Relaxed surfaces of ZrC3Hf2 (P-3m1)

Miller indices refer to the conventional cell with roughly a = 3.3 Å, c = 8.1 Å. A slab's termination, or an adsorbate's site, needn't be the most stable one. Unless it was free, the lattice is the bulk crystal's, which may come from another functional.

A (01-12) slab (15 C, 10 Hf and 5 Zr atoms), relaxed in r2SCAN:
30
Lattice="3.2979 0 0 0 9.8952 0 0 0 24.3584" pbc="T T F"
C 1.649 1.675 7.515
C 1.649 4.951 7.538
C 1.649 8.215 7.536
Hf 0 3.313 7.605
Hf 0 6.588 7.619
Zr 0 9.888 7.576
C 0 3.319 9.821
C 0 6.597 9.84
C 0 9.873 9.833
Zr 1.649 1.645 9.86
Hf 1.649 4.955 9.869
Hf 1.649 8.24 9.866
C 1.649 1.625 12.19
Zr 0 3.297 12.179
C 1.649 4.97 12.168
Hf 0 6.606 12.177
C 1.649 8.245 12.179
Hf 0 9.884 12.182
Hf 1.649 1.64 14.489
C 0 3.276 14.537
Zr 1.649 4.95 14.498
C 0 6.617 14.526
Hf 1.649 8.25 14.492
C 0 9.893 14.518
Hf 0 0.007 16.74
C 1.649 1.644 16.82
Hf 0 3.282 16.753
C 1.649 4.92 16.844
Zr 0 6.601 16.783
C 1.649 8.274 16.822
